Relaxed structures from a DFT study of these cases:
- the reaction Si(nPr)(OMe)3 → Si(nPr)(OMe)2* + OMe* (Si(nPr)(OMe)3 = trimethoxy(propyl)silane) on hydroxylated monoclinic ZrO2(-111), with 4.5 bridging OH per nm²
- the reaction O-H* + Si(nPr)(OMe)3 → O-Si(nPr)(OMe)2* + MeOH (Si(nPr)(OMe)3 = trimethoxy(propyl)silane) on hydroxylated monoclinic ZrO2(-111), with 4.5 bridging OH per nm²
- trimethoxy(propyl)silane adsorbed on hydroxylated monoclinic ZrO2(-111), with 4.5 bridging OH per nm²

They can include metastable forms and reference structures, such as a clean host or a free molecule. Learned potentials proposed many of the starting structures, and made any amorphous part.

A slab (H12O78Zr36), relaxed in r2SCAN+rVV10 with the first 45 atoms held:
126
Lattice="11.9703 0 0 -4.9808 11.1149 0 0 0 32.5" pbc="T T F"
H 0.136 2.003 6.001
H 6.455 5.707 6.001
H 0.808 9.414 6
H 7.439 2.71 6.131
H 1.79 6.416 6.131
H -3.862 10.115 6.135
O -0.314 2.757 6.399
O 6.005 6.461 6.4
O 0.357 10.167 6.4
O 7.946 3.331 6.665
O 2.297 7.037 6.664
O -3.355 10.739 6.665
O 10.665 0.424 7.316
O 5.014 4.129 7.315
O -0.636 7.834 7.316
O 4.15 0.677 7.63
O 8.146 0.699 7.563
Zr 9.684 2.355 7.648
O -1.501 4.382 7.631
O 2.496 4.404 7.561
Zr 4.033 6.059 7.648
O -3.154 8.109 7.562
O 4.819 8.087 7.63
Zr -1.617 9.764 7.648
Zr 3.741 2.632 8.046
Zr -1.91 6.337 8.046
Zr 4.411 10.042 8.046
Zr 6.226 0.108 8.101
Zr 0.575 3.813 8.1
Zr 6.894 7.518 8.101
O 1.75 2.014 8.175
O 8.07 5.719 8.178
O 2.42 9.424 8.178
Zr 0.501 0.4 8.405
Zr 6.821 4.106 8.405
Zr 1.17 7.811 8.405
O 5.89 2.14 8.743
O 0.24 5.845 8.743
O 6.559 9.55 8.743
O -0.659 2.231 9.026
O 5.661 5.936 9.027
O 0.01 9.641 9.027
O 8.57 3.07 9.241
O 2.919 6.775 9.241
O -2.731 10.48 9.24
O 3.791 3.016 9.979
O -1.86 6.707 9.997
O 4.472 10.43 9.992
O 6.68 0.178 10.305
O 1.029 3.904 10.304
O 7.359 7.599 10.334
O 0.244 0.309 10.54
O 6.566 4.029 10.542
O 0.912 7.726 10.548
Zr 5.564 2.027 10.839
Zr -0.096 5.734 10.847
Zr 6.227 9.443 10.857
O 4.25 0.461 11.036
O -1.41 4.167 11.036
O 4.92 7.881 11.026
Zr -0.27 2.33 11.125
Zr 6.041 6.041 11.18
Zr 0.392 9.743 11.17
Zr 8.609 3.539 11.284
Zr 2.969 7.269 11.26
Zr -2.676 10.956 11.257
O 9.76 1.73 11.444
O 4.088 5.446 11.407
O -1.569 9.126 11.409
Zr 8.422 0.169 11.585
Zr 2.776 3.876 11.572
Zr -2.878 7.558 11.608
O 1.791 1.868 11.863
O 8.098 5.552 11.927
O 2.461 9.296 11.889
O 7.295 1.983 12.057
O 1.652 5.706 12.108
O -4.001 9.403 12.132
O 4.547 2.938 12.409
O -1.108 6.59 12.457
O 5.231 10.326 12.46
O -0.161 2.879 13.129
O 6.088 6.518 13.209
O 0.434 10.164 13.191
O 3.331 7.375 13.396
O -2.318 11.072 13.398
O 8.942 3.608 13.491
O 8.128 0.072 13.7
O 2.449 3.749 13.675
O -3.217 7.44 13.717
Zr 1.569 1.783 14.015
Zr 2.184 9.189 14.033
Zr 7.824 5.462 14.074
O 0.27 0.207 14.317
Zr 2.144 5.8 14.331
O 0.942 7.586 14.337
Zr -3.54 9.494 14.336
Zr 7.716 2.025 14.437
Zr 4.577 3.254 14.356
O 6.584 3.859 14.408
Zr -1.062 6.953 14.4
Zr 5.259 10.72 14.403
O 5.707 1.429 14.606
Zr -1.22 3.572 14.65
O 0.2 5.185 14.777
O 4.182 5.235 14.767
Zr 4.97 7.271 14.795
O -1.472 8.906 14.788
Zr -0.68 10.953 14.775
O 9.859 1.623 14.946
O 6.497 8.94 14.859
O 3.3 1.773 15.141
O -2.328 5.406 15.145
O 3.999 9.199 15.107
O 0.391 2.585 15.731
O 6.691 6.315 15.773
O 1.094 10.054 15.76
O 3.051 6.866 16.034
O -2.612 10.54 16.039
H 0.01 1.827 16.188
H 1.626 10.71 16.231
O 7.72 2.018 16.446
H 7.198 6.873 16.369
H 2.602 7.614 16.443
H 1.974 0.2 16.453
H 6.928 2.273 16.926

A slab (H12O78Zr36), relaxed in r2SCAN+rVV10 with the first 45 atoms held:
126
Lattice="11.9703 0 0 -4.9808 11.1149 0 0 0 32.5" pbc="T T F"
H 0.136 2.003 6.001
H 6.455 5.707 6.001
H 0.808 9.414 6
H 7.439 2.71 6.131
H 1.79 6.416 6.131
H -3.862 10.115 6.135
O -0.314 2.757 6.399
O 6.005 6.461 6.4
O 0.357 10.167 6.4
O 7.946 3.331 6.665
O 2.297 7.037 6.664
O -3.355 10.739 6.665
O 10.665 0.424 7.316
O 5.014 4.129 7.315
O -0.636 7.834 7.316
O 4.15 0.677 7.63
O 8.146 0.699 7.563
Zr 9.684 2.355 7.648
O -1.501 4.382 7.631
O 2.496 4.404 7.561
Zr 4.033 6.059 7.648
O -3.154 8.109 7.562
O 4.819 8.087 7.63
Zr -1.617 9.764 7.648
Zr 3.741 2.632 8.046
Zr -1.91 6.337 8.046
Zr 4.411 10.042 8.046
Zr 6.226 0.108 8.101
Zr 0.575 3.813 8.1
Zr 6.894 7.518 8.101
O 1.75 2.014 8.175
O 8.07 5.719 8.178
O 2.42 9.424 8.178
Zr 0.501 0.4 8.405
Zr 6.821 4.106 8.405
Zr 1.17 7.811 8.405
O 5.89 2.14 8.743
O 0.24 5.845 8.743
O 6.559 9.55 8.743
O -0.659 2.231 9.026
O 5.661 5.936 9.027
O 0.01 9.641 9.027
O 8.57 3.07 9.241
O 2.919 6.775 9.241
O -2.731 10.48 9.24
O 3.788 3.012 9.98
O -1.861 6.703 9.998
O 4.472 10.43 9.991
O 6.679 0.178 10.305
O 1.028 3.903 10.306
O 7.359 7.598 10.334
O 0.245 0.308 10.541
O 6.567 4.029 10.54
O 0.912 7.724 10.547
Zr 5.563 2.027 10.839
Zr -0.097 5.733 10.849
Zr 6.228 9.442 10.859
O 4.25 0.462 11.047
O -1.41 4.167 11.043
O 4.92 7.883 11.03
Zr -0.269 2.328 11.124
Zr 6.042 6.041 11.177
Zr 0.392 9.741 11.169
Zr 8.607 3.538 11.285
Zr 2.968 7.268 11.26
Zr -2.677 10.952 11.259
O 9.758 1.732 11.441
O 4.086 5.448 11.402
O -1.57 9.124 11.404
Zr 8.422 0.17 11.582
Zr 2.776 3.878 11.575
Zr -2.878 7.556 11.612
O 1.793 1.866 11.867
O 8.098 5.55 11.929
O 2.461 9.294 11.889
O 7.291 1.985 12.06
O 1.652 5.705 12.111
O -4.001 9.399 12.135
O 4.563 2.962 12.407
O -1.104 6.593 12.46
O 5.233 10.337 12.456
O -0.164 2.866 13.129
O 6.092 6.509 13.203
O 0.427 10.147 13.19
O 3.331 7.37 13.4
O -2.331 11.065 13.403
O 8.917 3.607 13.492
O 8.127 0.069 13.69
O 2.45 3.744 13.675
O -3.219 7.429 13.721
Zr 1.564 1.775 14.019
Zr 2.177 9.187 14.036
Zr 7.824 5.465 14.078
Zr 2.147 5.795 14.34
Zr -3.549 9.482 14.349
O 0.265 0.201 14.351
Zr 7.707 2.008 14.445
Zr 4.574 3.244 14.357
Zr -1.061 6.946 14.406
O 0.945 7.58 14.354
Zr 5.249 10.718 14.401
O 6.595 3.851 14.53
O 5.692 1.419 14.561
Zr -1.224 3.568 14.644
O 0.205 5.177 14.774
O 4.184 5.223 14.784
Zr 4.972 7.283 14.784
O -1.472 8.899 14.78
O 6.473 8.921 14.79
Zr -0.686 10.942 14.772
O 9.844 1.635 14.955
O 3.297 1.771 15.146
O -2.321 5.387 15.137
O 3.988 9.209 15.111
O 0.385 2.589 15.734
O 6.677 6.334 15.777
O 1.097 10.07 15.754
O 3.067 6.865 16.04
O -2.606 10.531 16.041
H 0.012 1.829 16.194
H 1.647 10.735 16.197
H 6.444 5.601 16.358
H 1.977 0.185 16.46
O 7.658 1.789 16.452
H 2.624 7.616 16.452
H 6.829 1.947 16.911

A slab (C5H24O80SiZr36), relaxed in r2SCAN+rVV10 with the first 45 atoms held:
146
Lattice="11.9703 0 0 -4.9808 11.1149 0 0 0 32.5" pbc="T T F"
H 0.136 2.003 6.001
H 6.455 5.707 6.001
H 0.808 9.414 6
H 7.439 2.71 6.131
H 1.79 6.416 6.131
H -3.862 10.115 6.135
O -0.314 2.757 6.399
O 6.005 6.461 6.4
O 0.357 10.167 6.4
O 7.946 3.331 6.665
O 2.297 7.037 6.664
O -3.355 10.739 6.665
O 10.665 0.424 7.316
O 5.014 4.129 7.315
O -0.636 7.834 7.316
O 4.15 0.677 7.63
O 8.146 0.699 7.563
Zr 9.684 2.355 7.648
O -1.501 4.382 7.631
O 2.496 4.404 7.561
Zr 4.033 6.059 7.648
O -3.154 8.109 7.562
O 4.819 8.087 7.63
Zr -1.617 9.764 7.648
Zr 3.741 2.632 8.046
Zr -1.91 6.337 8.046
Zr 4.411 10.042 8.046
Zr 6.226 0.108 8.101
Zr 0.575 3.813 8.1
Zr 6.894 7.518 8.101
O 1.75 2.014 8.175
O 8.07 5.719 8.178
O 2.42 9.424 8.178
Zr 0.501 0.4 8.405
Zr 6.821 4.106 8.405
Zr 1.17 7.811 8.405
O 5.89 2.14 8.743
O 0.24 5.845 8.743
O 6.559 9.55 8.743
O -0.659 2.231 9.026
O 5.661 5.936 9.027
O 0.01 9.641 9.027
O 8.57 3.07 9.241
O 2.919 6.775 9.241
O -2.731 10.48 9.24
O 3.796 3.011 9.984
O -1.857 6.714 9.991
O 4.474 10.428 9.986
O 6.687 0.195 10.315
O 1.026 3.908 10.308
O 7.356 7.59 10.328
O 0.235 0.31 10.545
O 6.577 4.023 10.547
O 0.911 7.726 10.544
Zr 5.551 2.03 10.832
Zr -0.093 5.741 10.846
Zr 6.228 9.438 10.863
O 4.245 0.472 11.029
O -1.412 4.173 11.018
O 4.918 7.869 11.02
Zr -0.262 2.329 11.148
Zr 6.039 6.036 11.176
Zr 0.384 9.749 11.163
Zr 8.634 3.56 11.281
Zr 2.97 7.257 11.255
Zr -2.691 10.981 11.277
O 4.085 5.439 11.405
O -1.565 9.135 11.413
O 9.744 1.73 11.457
Zr 8.449 0.14 11.576
Zr 2.765 3.863 11.58
Zr -2.876 7.568 11.591
O 1.781 1.888 11.864
O 8.109 5.559 11.928
O 2.451 9.288 11.885
O 7.284 1.989 12.108
O 1.646 5.703 12.11
O -4 9.397 12.11
O 4.58 2.959 12.422
O -1.107 6.601 12.451
O 5.2 10.274 12.452
O -0.235 2.865 13.141
O 6.097 6.492 13.206
O 0.433 10.201 13.182
O 3.336 7.353 13.392
O -2.32 11.048 13.397
O 8.916 3.625 13.506
O 8.156 0.072 13.697
O 2.459 3.774 13.674
O -3.215 7.46 13.704
Zr 2.173 9.192 14.016
Zr 1.462 1.834 14.119
Zr 7.86 5.48 14.082
O 0.212 0.166 14.192
Zr 7.646 2.053 14.237
Zr 2.156 5.809 14.33
O 0.942 7.614 14.303
Zr -3.565 9.504 14.318
Zr 4.55 3.253 14.373
Zr -1.071 7.003 14.39
Zr 5.261 10.657 14.45
O 5.724 1.447 14.605
O 6.607 3.858 14.606
Zr -1.087 3.64 14.804
O 4.188 5.226 14.822
O 0.212 5.277 14.84
Zr 4.971 7.26 14.777
O -1.487 8.941 14.838
O 6.462 8.902 14.798
Zr -0.721 10.959 14.752
O 9.665 1.646 15.127
O 3.322 1.777 15.14
O -2.312 5.478 15.142
O 3.968 9.158 15.105
O 0.444 2.615 15.609
O 1.079 10.055 15.749
O 6.669 6.325 15.797
O 3.028 6.859 16.05
O -2.741 10.585 16.025
H 1.642 10.732 16.144
H 6.38 5.529 16.258
H 1.8 0.241 16.403
H 2.577 7.63 16.412
O 7.769 1.535 16.458
O 10.351 0.084 16.711
Si 9.462 1.554 16.877
O 10.052 3.168 16.877
H 7.109 1.646 17.147
H 6.914 10.038 17.399
H -0.797 4.736 17.565
H 5.29 9.362 17.648
C 5.886 10.277 17.672
C -1.464 3.971 17.966
H 9.661 4.458 18.453
H 3.453 10.474 18.61
H -0.908 3.371 18.685
H 5.865 10.701 18.674
C 9.126 1.426 18.752
H 7.163 0.511 18.901
H 8.679 2.369 19.089
C 8.2 0.271 19.168
H 10.061 1.355 19.319
C 3.272 11.089 20.662
H 2.579 10.294 20.942
H 4.277 10.776 20.956
H 8.003 0.863 21.245

A slab (C5H24O80SiZr36), relaxed in r2SCAN+rVV10 with the first 45 atoms held:
146
Lattice="11.9703 0 0 -4.9808 11.1149 0 0 0 32.5" pbc="T T F"
H 0.136 2.003 6.001
H 6.455 5.707 6.001
H 0.808 9.414 6
H 7.439 2.71 6.131
H 1.79 6.416 6.131
H -3.862 10.115 6.135
O -0.314 2.757 6.399
O 6.005 6.461 6.4
O 0.357 10.167 6.4
O 7.946 3.331 6.665
O 2.297 7.037 6.664
O -3.355 10.739 6.665
O 10.665 0.424 7.316
O 5.014 4.129 7.315
O -0.636 7.834 7.316
O 4.15 0.677 7.63
O 8.146 0.699 7.563
Zr 9.684 2.355 7.648
O -1.501 4.382 7.631
O 2.496 4.404 7.561
Zr 4.033 6.059 7.648
O -3.154 8.109 7.562
O 4.819 8.087 7.63
Zr -1.617 9.764 7.648
Zr 3.741 2.632 8.046
Zr -1.91 6.337 8.046
Zr 4.411 10.042 8.046
Zr 6.226 0.108 8.101
Zr 0.575 3.813 8.1
Zr 6.894 7.518 8.101
O 1.75 2.014 8.175
O 8.07 5.719 8.178
O 2.42 9.424 8.178
Zr 0.501 0.4 8.405
Zr 6.821 4.106 8.405
Zr 1.17 7.811 8.405
O 5.89 2.14 8.743
O 0.24 5.845 8.743
O 6.559 9.55 8.743
O -0.659 2.231 9.026
O 5.661 5.936 9.027
O 0.01 9.641 9.027
O 8.57 3.07 9.241
O 2.919 6.775 9.241
O -2.731 10.48 9.24
O 3.791 3.009 9.983
O -1.858 6.708 9.995
O 4.474 10.422 9.983
O 6.682 0.189 10.313
O 1.026 3.91 10.311
O 7.356 7.588 10.328
O 0.235 0.309 10.546
O 6.577 4.025 10.546
O 0.912 7.726 10.542
Zr 5.548 2.03 10.832
Zr -0.092 5.741 10.848
Zr 6.231 9.435 10.862
O 4.246 0.471 11.044
O -1.409 4.175 11.03
O 4.919 7.868 11.026
Zr -0.261 2.329 11.154
Zr 6.04 6.035 11.176
Zr 0.381 9.747 11.165
Zr 8.634 3.559 11.281
Zr 2.97 7.254 11.253
Zr -2.696 10.98 11.278
O 4.082 5.442 11.402
O -1.569 9.136 11.407
O 9.746 1.728 11.452
Zr 8.45 0.14 11.567
Zr 2.762 3.864 11.586
Zr -2.875 7.567 11.596
O 1.777 1.887 11.871
O 8.112 5.558 11.929
O 2.449 9.283 11.887
O 7.288 1.986 12.09
O 1.643 5.71 12.121
O -4 9.393 12.112
O 4.575 2.972 12.413
O 5.202 10.272 12.443
O -1.084 6.627 12.457
O -0.247 2.852 13.151
O 6.1 6.485 13.205
O 0.43 10.161 13.195
O 3.311 7.361 13.401
O -2.324 11.039 13.399
O 8.909 3.621 13.504
O 8.15 0.055 13.678
O 2.449 3.769 13.677
O -3.21 7.454 13.707
Zr 2.181 9.2 14.012
Zr 1.444 1.84 14.134
Zr 7.855 5.468 14.083
O 0.215 0.159 14.194
Zr 7.639 2.038 14.23
Zr 2.16 5.808 14.344
Zr -3.565 9.496 14.327
Zr 4.548 3.245 14.366
Zr -1.068 6.991 14.401
Zr 5.26 10.654 14.441
O 5.702 1.42 14.512
O 0.962 7.628 14.452
O 6.604 3.843 14.605
Zr -0.736 10.978 14.74
Zr -1.115 3.619 14.817
O 4.191 5.221 14.784
O 0.207 5.261 14.815
Zr 4.979 7.256 14.778
O 6.464 8.893 14.794
O -1.485 8.931 14.869
O 9.677 1.633 15.09
O 3.313 1.785 15.147
O -2.316 5.472 15.149
O 3.966 9.15 15.106
O 0.422 2.613 15.628
O 6.672 6.317 15.797
O 1.057 10.146 15.812
O -2.742 10.589 16.029
O 3.106 6.829 16.077
H 6.394 5.532 16.282
H 1.796 0.241 16.412
O 7.707 1.377 16.36
H 2.694 7.615 16.447
H 0.799 9.403 16.369
H 7.109 0.642 16.58
O 10.342 0.054 16.681
Si 9.372 1.475 16.843
O 9.907 3.119 16.859
H 6.917 10.045 17.401
H 5.307 9.321 17.602
C 5.875 10.253 17.647
H -0.658 4.292 17.792
C -1.695 3.978 17.94
H 9.623 4.852 17.93
H 3.402 10.325 18.457
H 7.063 0.319 18.729
C 8.984 1.3 18.697
H 5.815 10.669 18.651
H 10.199 3.464 18.894
C 8.09 0.095 19.035
H 8.458 2.207 19.017
H 9.89 1.262 19.314
C 3.116 10.861 20.518
H 2.444 10.031 20.744
H 4.12 10.579 20.846
H 7.786 0.605 21.118

A slab (H12O78Zr36), relaxed in r2SCAN+rVV10 with the first 45 atoms held:
126
Lattice="11.9703 0 0 -4.9808 11.1149 0 0 0 32.5" pbc="T T F"
H 0.136 2.003 6.001
H 6.455 5.707 6.001
H 0.808 9.414 6
H 7.439 2.71 6.131
H 1.79 6.416 6.131
H -3.862 10.115 6.135
O -0.314 2.757 6.399
O 6.005 6.461 6.4
O 0.357 10.167 6.4
O 7.946 3.331 6.665
O 2.297 7.037 6.664
O -3.355 10.739 6.665
O 10.665 0.424 7.316
O 5.014 4.129 7.315
O -0.636 7.834 7.316
O 4.15 0.677 7.63
O 8.146 0.699 7.563
Zr 9.684 2.355 7.648
O -1.501 4.382 7.631
O 2.496 4.404 7.561
Zr 4.033 6.059 7.648
O -3.154 8.109 7.562
O 4.819 8.087 7.63
Zr -1.617 9.764 7.648
Zr 3.741 2.632 8.046
Zr -1.91 6.337 8.046
Zr 4.411 10.042 8.046
Zr 6.226 0.108 8.101
Zr 0.575 3.813 8.1
Zr 6.894 7.518 8.101
O 1.75 2.014 8.175
O 8.07 5.719 8.178
O 2.42 9.424 8.178
Zr 0.501 0.4 8.405
Zr 6.821 4.106 8.405
Zr 1.17 7.811 8.405
O 5.89 2.14 8.743
O 0.24 5.845 8.743
O 6.559 9.55 8.743
O -0.659 2.231 9.026
O 5.661 5.936 9.027
O 0.01 9.641 9.027
O 8.57 3.07 9.241
O 2.919 6.775 9.241
O -2.731 10.48 9.24
O 3.803 3.042 9.97
O -1.856 6.727 9.994
O 4.475 10.427 9.992
O 6.682 0.19 10.308
O 1.033 3.906 10.302
O 7.356 7.606 10.333
O 0.239 0.305 10.541
O 6.564 4.027 10.545
O 0.918 7.736 10.546
Zr 5.557 2.031 10.834
Zr -0.093 5.745 10.843
Zr 6.229 9.436 10.86
O 4.239 0.454 10.981
O -1.404 4.178 10.994
O 4.917 7.877 11.017
Zr -0.278 2.333 11.12
Zr 6.054 6.038 11.215
Zr 0.381 9.752 11.164
Zr 8.613 3.587 11.271
Zr 2.975 7.271 11.262
Zr -2.678 10.954 11.255
O 9.759 1.741 11.444
O -1.562 9.133 11.438
O 4.104 5.433 11.458
Zr 8.432 0.172 11.572
Zr 2.767 3.87 11.562
Zr -2.892 7.548 11.621
O 1.775 1.869 11.858
O 8.113 5.588 11.917
O 2.451 9.307 11.895
O 7.312 1.984 12.065
O 1.659 5.717 12.102
O -4.006 9.4 12.141
O 4.445 2.795 12.396
O -1.102 6.595 12.451
O 5.223 10.329 12.468
O -0.16 2.889 13.129
O 6.13 6.636 13.212
O 0.455 10.286 13.191
O 9.041 3.662 13.4
O 3.354 7.403 13.398
O -2.342 11.075 13.396
O 8.137 0.13 13.694
O 2.462 3.77 13.678
O -3.205 7.442 13.743
O 6.494 3.917 13.764
Zr 1.577 1.793 14.002
Zr 2.192 9.228 14.026
Zr 7.83 5.434 14.153
O 0.244 0.242 14.335
Zr 7.705 2.161 14.264
Zr 4.597 3.299 14.309
Zr 2.163 5.821 14.325
O 0.958 7.626 14.294
Zr -3.556 9.499 14.341
Zr -1.042 6.988 14.383
Zr 5.234 10.764 14.404
Zr -1.209 3.614 14.645
O 5.835 1.569 14.836
O 0.241 5.213 14.773
O 4.21 5.241 14.789
Zr 4.995 7.32 14.769
O -1.461 8.955 14.771
O 6.469 8.974 14.839
Zr -0.688 10.969 14.778
O 9.732 1.689 15.057
O 3.339 1.761 15.085
O -2.24 5.44 15.127
O 3.98 9.256 15.119
O 0.39 2.598 15.73
O 7.776 3.684 15.822
O 6.658 6.307 15.775
O 1.06 10.044 15.76
O 3.052 6.886 16.027
O -2.623 10.562 16.035
H 0.013 1.825 16.164
H 1.569 10.677 16.277
H 6.505 5.597 16.408
H 2.594 7.631 16.431
H 1.952 0.214 16.454
H 8.406 3.693 16.548

A slab (C6H28O81SiZr36), relaxed in r2SCAN+rVV10 with the first 45 atoms held:
152
Lattice="11.9703 0 0 -4.9808 11.1149 0 0 0 32.5" pbc="T T F"
H 0.136 2.003 6.001
H 6.455 5.707 6.001
H 0.808 9.414 6
H 7.439 2.71 6.131
H 1.79 6.416 6.131
H -3.862 10.115 6.135
O -0.314 2.757 6.399
O 6.005 6.461 6.4
O 0.357 10.167 6.4
O 7.946 3.331 6.665
O 2.297 7.037 6.664
O -3.355 10.739 6.665
O 10.665 0.424 7.316
O 5.014 4.129 7.315
O -0.636 7.834 7.316
O 4.15 0.677 7.63
O 8.146 0.699 7.563
Zr 9.684 2.355 7.648
O -1.501 4.382 7.631
O 2.496 4.404 7.561
Zr 4.033 6.059 7.648
O -3.154 8.109 7.562
O 4.819 8.087 7.63
Zr -1.617 9.764 7.648
Zr 3.741 2.632 8.046
Zr -1.91 6.337 8.046
Zr 4.411 10.042 8.046
Zr 6.226 0.108 8.101
Zr 0.575 3.813 8.1
Zr 6.894 7.518 8.101
O 1.75 2.014 8.175
O 8.07 5.719 8.178
O 2.42 9.424 8.178
Zr 0.501 0.4 8.405
Zr 6.821 4.106 8.405
Zr 1.17 7.811 8.405
O 5.89 2.14 8.743
O 0.24 5.845 8.743
O 6.559 9.55 8.743
O -0.659 2.231 9.026
O 5.661 5.936 9.027
O 0.01 9.641 9.027
O 8.57 3.07 9.241
O 2.919 6.775 9.241
O -2.731 10.48 9.24
O 3.794 3.01 9.978
O -1.851 6.713 9.988
O 4.464 10.444 9.992
O 6.697 0.189 10.327
O 1.024 3.905 10.306
O 7.35 7.593 10.326
O 0.238 0.317 10.542
O 6.569 4.015 10.549
O 0.925 7.737 10.55
Zr 5.57 2.021 10.837
Zr -0.09 5.739 10.841
Zr 6.204 9.457 10.887
O 4.251 0.469 11.029
O -1.407 4.175 11.035
O 4.91 7.866 11.008
Zr -0.274 2.335 11.156
Zr 6.038 6.04 11.162
Zr 0.403 9.759 11.167
Zr -2.682 10.963 11.243
Zr 8.623 3.55 11.284
Zr 2.973 7.264 11.261
O 9.753 1.739 11.448
O 4.079 5.441 11.4
O -1.556 9.135 11.403
Zr 8.492 0.136 11.638
Zr 2.769 3.871 11.561
Zr -2.88 7.572 11.571
O 1.778 1.878 11.854
O 8.097 5.565 11.903
O 2.467 9.304 11.929
O 7.295 1.976 12.121
O 1.639 5.699 12.109
O -3.987 9.402 12.093
O 4.538 2.943 12.4
O -1.101 6.602 12.445
O 5.195 10.26 12.468
O -0.233 2.829 13.19
O 6.083 6.498 13.193
O 0.442 10.184 13.193
O 3.32 7.333 13.395
O -2.319 11.062 13.377
O 8.943 3.647 13.475
O 2.423 3.742 13.671
O -3.22 7.461 13.671
O 8.26 0.139 13.827
Zr 1.516 1.743 14.005
Zr 7.819 5.492 14.042
Zr 2.178 9.185 14.043
O 0.22 0.158 14.146
Zr 7.585 2.079 14.316
Zr 4.513 3.24 14.344
Zr 2.139 5.79 14.323
O 0.946 7.607 14.328
Zr -3.577 9.485 14.289
O 6.542 3.875 14.423
Zr -1.068 7.015 14.371
O 5.671 1.431 14.52
Zr 5.292 10.591 14.628
O 6.466 8.852 14.743
Zr -1.202 3.713 14.767
O 0.195 5.244 14.846
O 4.161 5.207 14.786
Zr 4.952 7.212 14.787
O -1.487 8.939 14.79
Zr -0.721 10.949 14.754
O 3.284 1.751 15.132
O -2.338 5.516 15.113
O 3.955 9.08 15.129
O 9.402 2.158 15.507
O 0.427 2.479 15.661
O 6.683 6.307 15.764
O 1.078 10.074 15.754
O -2.737 10.54 15.997
O 3.003 6.792 16.058
H 1.635 10.714 16.217
H 0.025 1.879 16.303
H 1.783 0.155 16.424
H 6.583 5.558 16.368
H 2.562 7.557 16.444
O 7.365 1.826 16.57
O 5.652 10.954 16.572
O -1.494 3.587 16.989
H 5.446 1.266 17.092
Si 8.913 2.676 17.055
H 5.758 3.019 17.141
H 8.6 4.883 17.108
O 8.03 4.108 17.157
C 6.19 2.028 17.332
H 6.745 9.402 17.398
H 0.065 4.755 17.6
C 5.897 10.063 17.624
H 5.018 9.429 17.813
C -0.899 4.406 17.973
H -1.522 5.28 18.206
H 6.417 1.962 18.398
H 6.124 10.603 18.551
H 8.718 0.811 18.655
H 10.28 1.577 18.744
C 9.208 1.79 18.675
H -0.736 3.84 18.894
C 8.773 2.558 19.933
H 7.695 2.741 19.912
H 9.227 3.553 19.944
H 8.668 0.832 21.24
C 9.139 1.817 21.213
H 10.219 1.664 21.278
H 8.824 2.366 22.103
